Relaxed surfaces of B4N4Ba2LaIn4 (P-6m2)

Miller indices refer to the conventional cell with roughly a = 5.0 Å, c = 14.3 Å. A slab's termination, or an adsorbate's site, needn't be the most stable one. Unless it was free, the lattice is the bulk crystal's, which may come from another functional.

A (0001) slab (4 B, 2 Ba, 4 In, 1 La and 4 N atoms), relaxed in PBEsol with the first 3 atoms held:
15
Lattice="5.013 0 0 -2.5065 4.3414 0 0 0 27.0129" pbc="T T F"
In 2.506 1.447 12.597
In 0 2.894 13.278
La 0 0 14.897
N 1.25 0.721 7.895
N 3.763 0.721 7.895
B 0 1.45 7.857
N 0 2.894 7.858
N 2.506 2.898 7.895
B -1.251 3.616 7.857
B 1.251 3.616 7.857
B 2.506 1.447 7.961
Ba 0 0 10.708
In 0 2.894 16.505
In 2.506 1.447 17.21
Ba 0 0 19.081

A (10-10) slab (24 B, 12 Ba, 24 In, 6 La and 24 N atoms), relaxed in PBEsol with the first 36 atoms held:
90
Lattice="10.0259 0 0 0 13.9943 0 0 0 28.8241" pbc="T T F"
Ba 2.506 2.781 12.241
Ba 7.519 2.781 12.241
La 2.506 6.997 12.241
La 7.519 6.997 12.241
Ba 2.506 11.213 12.241
Ba 7.519 11.213 12.241
B 1.245 0 12.97
B 3.768 0 12.97
B 6.258 0 12.97
B 8.781 0 12.97
N 0 0 13.688
N 2.506 0 13.684
N 5.013 0 13.688
N 7.519 0 13.684
In 0 5.378 13.688
In 5.013 5.378 13.688
In 0 8.616 13.688
In 5.013 8.616 13.688
B 0 0 15.126
B 2.506 0 15.136
B 5.013 0 15.126
B 7.519 0 15.136
In 2.506 4.697 15.136
In 7.519 4.697 15.136
In 2.506 9.297 15.136
In 7.519 9.297 15.136
N 1.249 0 15.861
N 3.764 0 15.861
N 6.262 0 15.861
N 8.777 0 15.861
Ba 0 2.781 16.583
Ba 5.013 2.781 16.583
La 0 6.997 16.583
La 5.013 6.997 16.583
Ba 0 11.213 16.583
Ba 5.013 11.213 16.583
Ba 0.002 10.507 7.494
Ba 5.012 10.762 7.478
La 5.011 6.819 8.295
B 3.756 12.902 8.802
B 6.271 12.899 8.804
B 1.269 12.712 8.858
B 8.759 12.708 8.86
In 2.549 8.574 9.232
In 7.48 8.57 9.221
In 7.567 5.35 9.278
In 2.455 5.352 9.28
N 2.498 13.278 9.448
N 7.529 13.274 9.45
N 5.014 13.394 9.403
N 0.001 13.155 9.49
In 10.023 8.494 10.669
In 10.024 5.244 10.778
In 5.018 9.232 10.84
B 0 13.73 10.799
B 2.503 13.811 10.774
B 5.013 13.813 10.776
B 7.523 13.809 10.774
In 5.015 4.807 10.859
N 1.256 13.942 11.523
N 8.771 13.942 11.523
N 3.756 13.958 11.52
N 6.271 13.958 11.52
B 1.261 0.141 17.33
B 3.752 0.141 17.33
B 6.272 0.135 17.331
B 8.767 0.135 17.331
In 7.527 8.72 17.896
N 0.001 0.279 18.016
N 2.506 0.29 18
N 5.012 0.28 18.015
N 7.52 0.272 18.001
In 7.523 5.427 17.975
In 2.502 8.666 17.997
In 2.503 5.511 18.099
B 2.506 1.006 19.332
B 7.52 0.966 19.341
B 0.002 1.026 19.391
B 5.011 1.026 19.39
In 0.091 8.677 19.572
In 4.923 8.678 19.562
In 0.008 5.528 19.688
In 5.004 5.529 19.686
N 1.264 1.425 19.89
N 3.75 1.426 19.889
N 6.279 1.379 19.906
N 8.76 1.378 19.907
La 7.515 7.269 20.642
Ba 2.508 3.241 21.091
Ba 7.519 3.105 21.197

A (11-21) slab (20 B, 10 Ba, 20 In, 5 La and 20 N atoms), relaxed in PBEsol with the first 23 atoms held:
75
Lattice="8.6827 0 0 4.3414 14.217 0 0 0 27.6458" pbc="T T F"
Ba 4.341 10.595 11.854
B 5.798 13.333 12.344
N 7.236 13.333 12.344
B 10.13 13.333 12.344
N 11.581 13.333 12.344
Ba 8.683 1.854 12.834
In 5.788 3.74 13.172
In 2.894 4.41 13.292
La 8.683 6.004 13.578
N 5.063 13.113 13.574
B 7.954 13.114 13.569
N 9.404 13.112 13.582
B 12.296 13.111 13.586
In 2.894 7.597 13.863
In 5.788 8.268 13.983
Ba 8.683 10.153 14.321
B 5.788 12.891 14.811
N 7.24 12.891 14.811
B 10.14 12.891 14.811
N 11.577 12.891 14.811
Ba 4.341 1.412 15.302
In 1.447 3.298 15.639
In 7.236 3.969 15.76
Ba 1.345 2.488 7.75
Ba 5.616 2.544 8.169
In 2.975 5.666 8.175
In 5.838 6.04 8.181
N 5.043 0.126 8.746
B 3.665 0.438 8.83
La 8.822 7.058 8.814
N 0.708 0.415 8.882
B 8.012 0.664 8.94
In 3.026 8.636 8.929
In 5.964 8.954 8.983
Ba 8.897 11.222 9.258
N 7.236 13.902 9.888
B 5.779 14.015 9.895
B 10.121 14.006 9.894
N 11.572 14.082 9.944
In 1.549 4.873 10.755
In 7.271 4.857 10.779
N 5.063 13.593 11.139
B 7.956 13.604 11.094
N 9.406 13.566 11.122
B 12.288 13.632 11.089
La 4.429 6.424 11.251
In 7.268 8.138 11.489
In 10.177 8.692 11.539
La 4.343 5.504 15.95
B 12.307 12.644 16.046
N 5.068 12.688 16.048
N 9.412 12.697 16.042
B 7.956 12.646 16.063
In 7.188 7.123 16.391
In 10.13 7.129 16.489
B 5.806 12.266 17.245
N 7.249 12.305 17.244
B 10.142 12.371 17.288
N 11.601 12.42 17.272
Ba 8.762 0.956 17.821
Ba 4.012 9.002 18.067
In 5.839 3.102 18.228
In 2.905 3.176 18.23
La 8.718 4.858 18.424
B 3.63 11.811 18.441
N 5.087 11.765 18.385
B 7.973 11.781 18.437
N 9.426 11.825 18.393
In 2.863 6.01 19.129
In 5.781 6.054 19.051
B 5.926 10.854 19.235
B 10.244 10.917 19.214
N 11.599 11.042 19.367
N 7.269 11.106 19.445
Ba 8.123 8.765 19.835

A (10-14) slab (16 B, 8 Ba, 16 In, 4 La and 16 N atoms), relaxed in PBEsol with the first 25 atoms held:
60
Lattice="5.013 0 0 0 22.3024 0 0 0 25.7945" pbc="T T F"
In 0 7.66 10.983
Ba 2.506 20.667 10.98
N 1.249 16.103 11.086
N 3.764 16.103 11.086
In 2.506 2.248 11.186
La 0 4.391 11.538
In 0 0.694 11.564
B 1.262 14.975 11.995
B 3.751 14.975 11.995
Ba 2.506 10.416 12.097
In 2.506 6.96 12.421
N 0 14.419 12.443
N 2.506 14.415 12.446
B 2.506 13.296 13.348
B 0 13.288 13.354
In 2.506 4.279 13.707
Ba 0 17.287 13.704
N 1.257 12.723 13.81
N 3.756 12.723 13.81
In 0 21.17 13.91
La 2.506 1.01 14.262
In 2.506 19.616 14.288
B 1.245 11.594 14.719
B 3.768 11.594 14.719
Ba 0 7.036 14.821
Ba 0 0.905 8.177
B 2.506 20.369 8.221
In 0 5.687 8.337
B 0 20.365 8.351
N 1.262 19.594 8.483
N 3.751 19.594 8.483
In 2.506 11.342 8.645
La 2.506 7.67 8.849
B 1.255 18.337 9.184
B 3.758 18.337 9.184
In 2.506 4.445 9.294
Ba 0 13.538 9.29
In 0 10.156 9.574
N 0 17.736 9.624
N 2.506 17.763 9.662
B 0 16.655 10.575
B 2.506 16.7 10.643
In 0 3.531 15.216
N 0 11.048 15.189
N 2.506 11.042 15.173
B 2.506 9.844 16.066
B 0 9.896 16.114
In 0 0.885 16.445
In 2.506 17.615 16.432
N 1.247 9.305 16.507
N 3.766 9.305 16.507
Ba 2.506 14.063 16.587
La 0 19.864 16.905
In 0 16.252 17.066
B 1.245 7.991 17.294
B 3.768 7.991 17.294
In 2.506 21.832 17.303
N 0 7.325 17.512
N 2.506 7.387 17.546
Ba 2.506 4.951 17.572

A (10-13) slab (16 B, 8 Ba, 16 In, 4 La and 16 N atoms), relaxed in PBEsol with the first 20 atoms held:
60
Lattice="5.013 0 0 2.5065 19.1172 0 0 0 28.2495" pbc="T T F"
N 3.764 10.736 12.182
N 6.262 10.736 12.182
B 3.751 9.748 13.244
B 6.275 9.748 13.244
In 5.013 2.363 13.284
N 2.506 9.258 13.77
N 5.013 9.261 13.766
Ba 2.506 5.25 13.994
In 5.013 16.153 14.256
La 2.506 18.324 14.299
Ba 5.013 12.28 14.605
In 2.506 1.876 14.807
B 2.506 8.279 14.822
B 5.013 8.272 14.829
In 2.506 14.669 14.851
N 1.257 7.778 15.36
N 3.756 7.778 15.36
B 1.245 6.79 16.422
B 3.768 6.79 16.422
In 5.013 18.523 16.462
In 2.506 2.825 7.816
In 2.506 7.088 8.014
La 5.013 4.835 8.061
Ba 5.013 17.423 8.34
B 2.506 14.591 8.797
In 5.013 1.68 8.864
B 5.013 14.618 8.978
N 3.752 13.863 9.162
N 6.274 13.863 9.162
B 3.758 12.695 10.006
B 6.268 12.695 10.006
In 2.506 5.207 10.24
Ba 5.013 7.956 10.464
N 2.506 12.185 10.549
N 5.013 12.153 10.515
In 2.506 18.964 11.06
La 2.506 2.021 11.164
Ba 2.506 15.33 11.444
B 2.506 11.248 11.647
B 5.013 11.215 11.605
In 5.013 4.745 11.684
In 5.013 17.712 11.84
N 2.506 6.3 16.942
N 5.013 6.309 16.957
Ba 5.013 2.242 17.077
In 2.506 13.188 17.41
La 5.013 15.42 17.46
Ba 2.506 9.6 17.84
In 2.506 17.854 17.935
B 2.506 5.223 17.977
B 5.013 5.274 18.012
In 5.013 11.833 18.114
N 1.247 4.734 18.475
N 3.766 4.734 18.475
B 1.245 3.52 19.404
B 3.768 3.52 19.404
N 2.506 2.946 19.722
N 5.013 2.881 19.697
In 2.506 15.393 19.718
Ba 2.506 0.542 20.108

A (10-11) slab (24 B, 12 Ba, 24 In, 6 La and 24 N atoms), relaxed in PBEsol with the first 34 atoms held:
90
Lattice="10.0259 0 0 2.5065 14.6522 0 0 0 28.2393" pbc="T T F"
In 5.013 6.514 12.046
In 10.026 6.514 12.046
In 2.506 2.342 12.268
In 7.519 2.342 12.268
B 3.768 11.864 12.954
B 6.258 11.864 12.954
B 8.781 11.864 12.954
B 11.271 11.864 12.954
Ba 5.013 0.084 13.082
Ba 10.026 0.084 13.082
In 2.506 6.736 13.63
In 7.519 6.736 13.63
N 2.506 11.652 13.636
N 5.013 11.651 13.64
N 7.519 11.652 13.636
N 10.026 11.651 13.64
La 5.013 4.11 14.331
La 10.026 4.11 14.331
B 2.506 11.222 15.022
B 5.013 11.225 15.013
B 7.519 11.222 15.022
B 10.026 11.225 15.013
In 2.506 2.136 15.234
In 7.519 2.136 15.234
Ba 5.013 8.137 15.58
Ba 10.026 8.137 15.58
N 3.764 11.007 15.715
N 6.262 11.007 15.715
N 8.777 11.007 15.715
N 11.275 11.007 15.715
In 2.506 5.228 16.193
In 7.519 5.228 16.193
In 5.013 1.056 16.414
In 10.026 1.056 16.414
In 2.511 6.854 8.075
In 4.945 4.721 8.19
In 10.098 4.724 8.201
Ba 2.505 1.888 8.3
Ba 7.528 1.89 8.484
In 9.896 7.564 9.249
B 3.755 14.082 9.234
B 6.269 14.093 9.242
B 11.305 14.092 9.24
In 5.145 7.561 9.253
B 8.747 14.106 9.252
N 2.512 13.48 9.737
N 5.013 13.486 9.728
N 7.514 13.496 9.749
N 10.026 13.533 9.729
La 7.522 5.307 10.241
La 2.504 5.092 10.661
B 2.507 12.66 10.906
B 5.012 12.692 10.92
B 7.518 12.663 10.907
B 10.026 12.739 10.931
Ba 2.508 9.171 10.977
In 5.067 3.306 11.09
In 9.973 3.298 11.09
Ba 7.52 9.234 11.116
N 3.758 12.327 11.585
N 6.268 12.324 11.584
N 8.773 12.345 11.588
N 11.279 12.349 11.589
B 3.754 10.475 17.09
B 6.272 10.478 17.091
B 8.766 10.479 17.091
B 11.286 10.477 17.09
Ba 4.937 13.581 17.605
Ba 10.1 13.592 17.593
In 10.023 4.873 17.674
N 5.013 10.148 17.709
N 2.507 10.17 17.706
N 7.519 10.17 17.705
N 10.026 10.151 17.709
In 5.016 4.685 17.769
La 2.463 2.792 18.425
La 7.565 2.793 18.436
B 2.509 9.161 18.837
B 7.517 9.163 18.838
B 5.013 9.101 18.872
B 10.026 9.107 18.871
In 5.011 0.968 19.334
N 3.748 8.628 19.289
N 6.278 8.632 19.292
N 8.762 8.638 19.292
N 11.29 8.634 19.289
In 10.029 0.836 19.447
Ba 2.474 6.639 20.154
Ba 7.552 6.642 20.153
In 10.032 3.726 20.42

A (21-31) slab (28 B, 14 Ba, 28 In, 7 La and 28 N atoms), relaxed in PBEsol with the first 45 atoms held:
105
Lattice="13.2631 0 0 4.7368 14.0901 0 0 0 28.5695" pbc="T T F"
In 6.632 8.111 11.891
In 9.474 4.156 11.978
B 5.22 13.485 12.248
B 11.839 13.486 12.237
Ba 12.316 2.189 12.298
In 9.474 8.724 12.514
N 6.632 13.453 12.518
N 13.26 13.453 12.521
La 12.316 6.376 12.789
In 1.895 4.705 13.144
B 9.474 13.389 13.061
B 16.099 13.389 13.068
Ba 12.316 10.563 13.28
N 10.899 13.358 13.333
N 17.525 13.358 13.328
In 15.158 7.92 13.521
In 4.737 3.965 13.608
Ba 7.579 1.998 13.928
B 7.102 13.295 13.867
B 13.746 13.294 13.877
In 4.737 8.533 14.143
N 15.158 13.262 14.147
N 8.523 13.262 14.151
La 7.579 6.185 14.419
B 4.737 13.198 14.69
B 11.362 13.198 14.698
In 10.421 4.514 14.774
Ba 7.579 10.372 14.91
N 6.162 13.166 14.963
N 12.788 13.167 14.958
In 13.263 3.774 15.238
In 10.421 7.729 15.151
B 9.009 13.103 15.507
B 15.628 13.104 15.496
Ba 2.842 1.807 15.558
In 13.263 8.342 15.773
N 10.421 13.071 15.777
N 17.05 13.071 15.78
La 2.842 5.994 16.049
B 6.625 13.006 16.327
B 13.263 13.007 16.32
In 5.684 4.323 16.403
Ba 16.105 10.181 16.54
N 8.051 12.976 16.588
N 14.689 12.975 16.593
In 2.873 5.172 8.016
La 13.368 6.858 8.128
N 0.492 0.061 8.434
In 3.041 8.182 8.531
B 12.461 0.062 8.561
In 5.727 5.435 8.616
Ba 8.502 2.851 8.666
In 5.867 8.525 9.01
B 9.905 0.437 9.061
Ba 4.008 1.76 9.336
N 16.027 13.997 9.288
La 8.566 6.774 9.709
Ba 8.566 11.215 9.714
In 11.31 5.101 9.85
B 5.757 13.852 9.751
B 7.537 0.375 9.937
N 7.142 13.768 10.063
N 8.984 0.102 10.156
In 11.321 8.359 10.181
In 14.294 4.925 10.41
B 9.976 13.638 10.558
B 16.559 13.689 10.621
In 14.268 8.329 10.808
N 4.731 13.644 10.888
N 11.378 13.802 10.917
La 3.88 6.396 11.327
Ba 3.824 10.447 11.335
B 7.58 13.588 11.39
B 14.192 13.734 11.433
In 6.663 4.787 11.517
N 9.022 13.483 11.691
N 15.62 13.579 11.718
In 5.705 7.558 16.82
B 10.874 12.782 17.138
In 8.577 4.336 17.196
B 17.547 12.892 17.152
Ba 11.427 2.014 17.405
N 5.692 12.84 17.4
N 12.319 12.869 17.424
In 8.586 7.569 17.519
La 11.464 5.888 17.572
B 8.519 12.395 17.902
B 15.163 12.832 17.955
In 14.187 4.202 18.113
N 9.952 12.314 18.1
N 16.583 12.696 18.217
Ba 11.426 9.975 18.333
In 3.793 3.499 18.539
In 14.221 7.343 18.47
B 6.183 12.322 18.734
N 7.596 12.08 18.929
B 12.69 12.813 18.86
N 14.166 12.752 19.035
In 3.887 6.779 19.131
B 17.127 12.21 19.603
N 5.223 11.86 19.684
Ba 6.549 9.702 19.846
Ba 9.927 13.89 20.01
B 14.98 12.426 20.119
N 16.121 12.138 20.655

A (21-32) slab (28 B, 14 Ba, 28 In, 7 La and 28 N atoms), relaxed in PBEsol with the first 43 atoms held:
105
Lattice="13.2631 0 0 -3.7894 14.3739 0 0 0 28.044" pbc="T T F"
In 11.368 4.737 11.783
B 1.431 13.562 11.889
B 8.049 13.564 11.878
In 0.947 3.949 12.16
N 2.842 13.5 12.153
N 9.471 13.499 12.156
Ba 3.789 1.959 12.255
In -1.895 7.889 12.523
Ba 8.526 10.542 12.583
B -0.954 13.373 12.693
B 5.684 13.375 12.685
N 0.472 13.313 12.948
N 7.11 13.312 12.953
La 3.789 6.063 13.218
In 0.947 8.427 13.211
In 6.632 4.362 13.381
B -3.306 13.187 13.486
B 3.313 13.19 13.475
In 9.474 3.574 13.758
N -1.895 13.125 13.751
N 4.734 13.124 13.754
Ba 12.316 1.584 13.853
In 6.632 7.514 14.12
Ba 3.789 10.167 14.181
B 0.947 13 14.283
B 7.573 12.999 14.29
N 8.998 12.939 14.545
N 2.373 12.938 14.55
La -0.947 5.688 14.816
In 9.474 8.052 14.808
In 1.895 3.988 14.978
B -1.424 12.815 15.073
B 5.22 12.813 15.084
N 6.632 12.75 15.348
In 4.737 3.2 15.355
N -0.003 12.75 15.351
Ba 7.579 1.209 15.451
In 1.895 7.139 15.718
Ba -0.947 9.793 15.778
B 2.836 12.624 15.888
B 9.474 12.626 15.881
N -2.364 12.563 16.148
N 4.262 12.564 16.143
N 1.416 14.193 8.074
B 0.13 14.315 8.223
In 7.686 5.631 8.559
Ba 0.052 2.981 8.67
B 1.376 0.482 8.796
La 4.896 7.092 8.841
In 10.543 5.52 8.973
Ba 4.944 11.792 9.008
N -1.039 14.264 8.965
In 7.621 8.733 9.278
B 1.966 14.004 9.403
B 12.295 0.458 9.725
Ba 8.728 2.065 9.743
In 10.516 8.562 9.74
N 3.353 13.93 9.716
N 0.471 0.119 9.894
In 2.847 5.06 10.169
La 0.072 6.743 10.181
B 6.196 13.943 10.236
B -0.496 13.9 10.281
N 0.939 13.825 10.546
In 5.776 4.579 10.645
N 7.595 14.071 10.617
Ba -0.039 10.656 10.841
In 2.825 8.413 10.887
B 3.786 13.711 11.037
B -2.856 13.898 11.111
N 5.236 13.642 11.337
N -1.431 13.708 11.372
In 5.703 8.878 11.608
La 8.514 6.409 11.735
La 7.64 5.334 16.227
In 4.777 7.381 16.375
In 10.438 3.577 16.639
B 7.087 12.286 16.663
B 0.496 12.433 16.701
N 1.906 12.36 16.943
N 8.532 12.346 16.958
Ba 2.955 1.172 17.315
In 0.076 3.464 17.32
In 10.452 6.65 17.339
B 4.733 11.873 17.397
B -1.889 12.279 17.49
N 6.162 11.721 17.566
Ba 7.568 9.334 17.723
N -0.468 12.139 17.744
La 2.906 5.015 17.925
In 0.041 6.574 18.087
In 5.714 3.32 18.226
B 2.406 11.784 18.256
N 3.826 11.558 18.438
B 8.9 12.114 18.375
In 8.55 2.315 18.642
N -2.886 12.08 18.552
In 5.686 6.318 19.037
B 0.087 11.566 19.099
Ba 2.84 9.088 19.207
N 1.455 11.263 19.177
In 8.5 5.191 19.363
B -2.071 11.684 19.612
Ba 6.074 13.009 19.685
N -0.927 11.386 20.132

A (21-33) slab (28 B, 14 Ba, 28 In, 7 La and 28 N atoms), relaxed in PBEsol with the first 42 atoms held:
105
Lattice="13.2631 0 0 0.9474 14.8348 0 0 0 26.5075" pbc="T T F"
Ba 12.316 0.99 11.166
In 9.474 2.979 11.286
In 0.947 7.863 11.264
B 5.684 12.838 11.275
B 12.309 12.836 11.282
N 7.11 12.747 11.534
N 13.735 12.749 11.529
B 3.313 12.569 12.04
In 6.632 6.857 12.07
B 9.957 12.565 12.051
N 4.734 12.474 12.31
N 11.368 12.475 12.307
Ba 3.789 9.489 12.416
In 1.895 3.259 12.544
La 12.316 4.967 12.565
Ba 7.579 0.446 12.714
In 4.737 2.435 12.834
In 9.474 7.318 12.812
B 0.947 12.294 12.823
B 7.573 12.291 12.83
N 2.373 12.203 13.082
N 8.998 12.205 13.077
In 1.895 6.313 13.618
B 5.22 12.021 13.599
B 11.839 12.025 13.588
N 6.632 11.931 13.855
N 13.26 11.93 13.858
Ba 12.316 8.944 13.964
In 10.421 2.714 14.092
La 7.579 4.423 14.113
Ba 3.789 14.736 14.262
In 13.263 1.89 14.382
In 4.737 6.774 14.36
B 2.836 11.747 14.378
B 9.474 11.749 14.371
N 4.262 11.66 14.625
N 10.899 11.658 14.63
B 7.102 11.48 15.136
B 13.746 11.477 15.146
In 10.421 5.768 15.166
N 1.895 11.386 15.403
N 8.523 11.385 15.406
In 10.671 8.029 7.848
Ba 9.897 1.384 7.869
In 2.959 4.796 8.014
In 5.818 4.845 8.296
La 13.379 6.275 8.285
N 9.609 14.246 8.715
B 8.179 13.957 8.823
In 2.851 7.814 8.887
Ba 13.378 10.25 9.023
N 3.381 14.753 8.978
B 1.091 0.262 9.063
Ba 4.507 1.477 9.13
N 7.625 12.481 9.051
B 12.777 14.181 9.093
B 6.623 13.613 9.205
In 0.944 2.989 9.306
In 5.703 7.706 9.367
N 0.979 14.063 9.426
In 11.322 4.282 9.479
La 8.561 6.006 9.557
B 10.352 13.585 9.739
B 3.876 13.736 9.819
Ba 8.316 10.171 9.855
N 5.318 13.436 10.003
N 11.855 13.405 9.989
B 8.042 12.988 10.418
B 1.46 13.234 10.525
In 11.375 7.545 10.639
N 9.495 12.982 10.786
N 2.887 13.085 10.778
In 6.66 3.798 11.045
La 3.779 5.413 11.181
In 5.744 2.059 15.626
La 2.955 3.806 15.565
In 13.308 5.411 15.659
B 11.363 11.062 15.897
B 4.734 11.185 15.928
Ba 12.427 14.3 15.894
N 12.798 10.931 16.091
In 8.63 1.641 16.224
N 6.155 11.2 16.196
B 2.332 10.577 16.584
B 8.995 10.777 16.68
In 5.678 4.974 16.816
N 10.419 10.47 16.784
N 3.785 10.594 16.842
La 11.474 3.2 17.119
B 13.301 9.87 17.084
In 0.995 1.475 17.188
Ba 2.723 7.461 17.319
N 1.445 9.749 17.28
In 8.573 4.521 17.426
B 6.676 10.506 17.424
Ba 7.611 13.58 17.436
In 3.802 0.78 17.468
B 10.892 9.257 17.512
N 12.283 8.988 17.588
N 8.067 10.526 17.708
B 4.477 9.772 17.797
Ba 7.855 7.911 17.887
N 5.77 9.659 18.163
In 1.066 4.294 18.323
Ba 11.746 6.826 18.696
